Relaxed structures: HgIn4As4Se

Shear strain was applied to HgIn4As4Se between [0001] and [1-100]. The strain is the decrease of the right angle between them, in hundredths of a radian. Indices refer to the conventional cell of the ordered crystal (R3m). Only the atoms relaxed in the strained cells.

HgIn4As4Se (R3m), relaxed in PBEsol (VASP):
{"group": "R3m", "cell": {"a": 4.314, "c": 52.883}, "sites": [["As", "3a", 0, 0, 0.0483], ["As", "3a", 0, 0, 0.2474], ["As", "3a", 0, 0, 0.4479], ["As", "3a", 0, 0, 0.8477], ["Hg", "3a", 0, 0, 0.9998], ["In", "3a", 0, 0, 0.1974], ["In", "3a", 0, 0, 0.3978], ["In", "3a", 0, 0, 0.5968], ["In", "3a", 0, 0, 0.7976], ["Se", "3a", 0, 0, 0.6462]]}

HgIn4As4Se (R3m), relaxed in vdW-DF2 (VASP):
{"group": "R3m", "cell": {"a": 4.523, "c": 55.512}, "sites": [["As", "3a", 0, 0, 0.0488], ["As", "3a", 0, 0, 0.2472], ["As", "3a", 0, 0, 0.448], ["As", "3a", 0, 0, 0.8476], ["Hg", "3a", 0, 0, 0.0001], ["In", "3a", 0, 0, 0.1974], ["In", "3a", 0, 0, 0.398], ["In", "3a", 0, 0, 0.5966], ["In", "3a", 0, 0, 0.7978], ["Se", "3a", 0, 0, 0.6455]]}

HgIn4As4Se (R3m), +0.75% shear strain between [0001] and [1-100], relaxed in r2SCAN (VASP):
{"group": "Cm", "cell": {"a": 7.497, "b": 4.328, "c": 17.877, "beta": 97.61}, "sites": [["As", "2a", 0.0493, 0, 0.1458], ["As", "2a", 0.2467, 0, 0.7417], ["As", "2a", 0.3477, 0.5, 0.5427], ["As", "2a", 0.4484, 0, 0.3439], ["Hg", "2a", 0.0005, 0, 0.0007], ["In", "2a", 0.0954, 0.5, 0.7898], ["In", "2a", 0.1968, 0, 0.5919], ["In", "2a", 0.2975, 0.5, 0.3931], ["In", "2a", 0.3981, 0, 0.1939], ["Se", "2a", 0.1466, 0.5, 0.9374]]}

HgIn4As4Se (R3m), +0.75% shear strain between [0001] and [1-100], relaxed in PBEsol (VASP):
{"group": "Cm", "cell": {"a": 7.472, "b": 4.314, "c": 17.784, "beta": 97.62}, "sites": [["As", "2a", 0.0488, 0, 0.145], ["As", "2a", 0.2474, 0, 0.7423], ["As", "2a", 0.3478, 0.5, 0.5429], ["As", "2a", 0.4483, 0, 0.3437], ["Hg", "2a", 0.4997, 0.5, 0.9994], ["In", "2a", 0.0962, 0.5, 0.7905], ["In", "2a", 0.197, 0, 0.5922], ["In", "2a", 0.2974, 0.5, 0.3929], ["In", "2a", 0.3976, 0, 0.1934], ["Se", "2a", 0.1469, 0.5, 0.9387]]}

HgIn4As4Se (R3m), +0.75% shear strain between [0001] and [1-100], relaxed in vdW-DF2 (VASP):
{"group": "Cm", "cell": {"a": 7.834, "b": 4.523, "c": 18.668, "beta": 97.61}, "sites": [["As", "2a", 0.0496, 0, 0.1463], ["As", "2a", 0.2464, 0, 0.7417], ["As", "2a", 0.3475, 0.5, 0.5428], ["As", "2a", 0.4484, 0, 0.3439], ["Hg", "2a", 0.0008, 0, 0.0003], ["In", "2a", 0.0952, 0.5, 0.7899], ["In", "2a", 0.1967, 0, 0.5921], ["In", "2a", 0.2976, 0.5, 0.3932], ["In", "2a", 0.3983, 0, 0.1941], ["Se", "2a", 0.1465, 0.5, 0.9366]]}

HgIn4As4Se (R3m), +1.5% shear strain between [0001] and [1-100], relaxed in r2SCAN (VASP):
{"group": "Cm", "cell": {"a": 7.497, "b": 4.328, "c": 17.859, "beta": 97.18}, "sites": [["As", "2a", 0.05, 0, 0.1458], ["As", "2a", 0.2461, 0, 0.7417], ["As", "2a", 0.3477, 0.5, 0.5427], ["As", "2a", 0.4488, 0, 0.3439], ["Hg", "2a", 0.0008, 0, 0.0007], ["In", "2a", 0.0942, 0.5, 0.7899], ["In", "2a", 0.1963, 0, 0.5919], ["In", "2a", 0.2974, 0.5, 0.3931], ["In", "2a", 0.3982, 0, 0.1939], ["Se", "2a", 0.1474, 0.5, 0.9374]]}

HgIn4As4Se (R3m), +1.5% shear strain between [0001] and [1-100], relaxed in PBEsol (VASP):
{"group": "Cm", "cell": {"a": 7.472, "b": 4.314, "c": 17.766, "beta": 97.2}, "sites": [["As", "2a", 0.0492, 0, 0.145], ["As", "2a", 0.2471, 0, 0.7423], ["As", "2a", 0.348, 0.5, 0.5429], ["As", "2a", 0.4488, 0, 0.3437], ["Hg", "2a", 0.4998, 0.5, 0.9994], ["In", "2a", 0.0953, 0.5, 0.7905], ["In", "2a", 0.1965, 0, 0.5922], ["In", "2a", 0.2973, 0.5, 0.3929], ["In", "2a", 0.3975, 0, 0.1934], ["Se", "2a", 0.1476, 0.5, 0.9387]]}

HgIn4As4Se (R3m), +1.5% shear strain between [0001] and [1-100], relaxed in vdW-DF2 (VASP):
{"group": "Cm", "cell": {"a": 7.835, "b": 4.523, "c": 18.649, "beta": 97.19}, "sites": [["As", "2a", 0.0503, 0, 0.1463], ["As", "2a", 0.2455, 0, 0.7417], ["As", "2a", 0.3474, 0.5, 0.5428], ["As", "2a", 0.4488, 0, 0.3439], ["Hg", "2a", 0.0016, 0, 0.0003], ["In", "2a", 0.0939, 0.5, 0.7899], ["In", "2a", 0.1961, 0, 0.5921], ["In", "2a", 0.2975, 0.5, 0.3933], ["In", "2a", 0.3985, 0, 0.1941], ["Se", "2a", 0.1475, 0.5, 0.9366]]}

HgIn4As4Se (R3m), +2.25% shear strain between [0001] and [1-100], relaxed in r2SCAN (VASP):
{"group": "Cm", "cell": {"a": 7.497, "b": 4.328, "c": 17.841, "beta": 96.76}, "sites": [["As", "2a", 0.0507, 0, 0.1458], ["As", "2a", 0.2454, 0, 0.7417], ["As", "2a", 0.3478, 0.5, 0.5427], ["As", "2a", 0.4493, 0, 0.3439], ["Hg", "2a", 0.0012, 0, 0.0007], ["In", "2a", 0.093, 0.5, 0.7899], ["In", "2a", 0.1957, 0, 0.592], ["In", "2a", 0.2972, 0.5, 0.3931], ["In", "2a", 0.3983, 0, 0.1939], ["Se", "2a", 0.1483, 0.5, 0.9374]]}

HgIn4As4Se (R3m), +2.25% shear strain between [0001] and [1-100], relaxed in PBEsol (VASP):
{"group": "Cm", "cell": {"a": 7.472, "b": 4.314, "c": 17.748, "beta": 96.78}, "sites": [["As", "2a", 0.0499, 0, 0.145], ["As", "2a", 0.2466, 0, 0.7423], ["As", "2a", 0.3481, 0.5, 0.5429], ["As", "2a", 0.4491, 0, 0.3437], ["Hg", "2a", 0.0001, 0, 0.9993], ["In", "2a", 0.0942, 0.5, 0.7905], ["In", "2a", 0.196, 0, 0.5922], ["In", "2a", 0.297, 0.5, 0.3929], ["In", "2a", 0.3975, 0, 0.1934], ["Se", "2a", 0.1485, 0.5, 0.9387]]}

HgIn4As4Se (R3m), +2.25% shear strain between [0001] and [1-100], relaxed in vdW-DF2 (VASP):
{"group": "Cm", "cell": {"a": 7.835, "b": 4.523, "c": 18.63, "beta": 96.77}, "sites": [["As", "2a", 0.0509, 0, 0.1463], ["As", "2a", 0.2448, 0, 0.7417], ["As", "2a", 0.3473, 0.5, 0.5428], ["As", "2a", 0.4491, 0, 0.3439], ["Hg", "2a", 0.0024, 0, 0.0003], ["In", "2a", 0.0926, 0.5, 0.7899], ["In", "2a", 0.1955, 0, 0.5921], ["In", "2a", 0.2973, 0.5, 0.3933], ["In", "2a", 0.3987, 0, 0.1941], ["Se", "2a", 0.1484, 0.5, 0.9366]]}
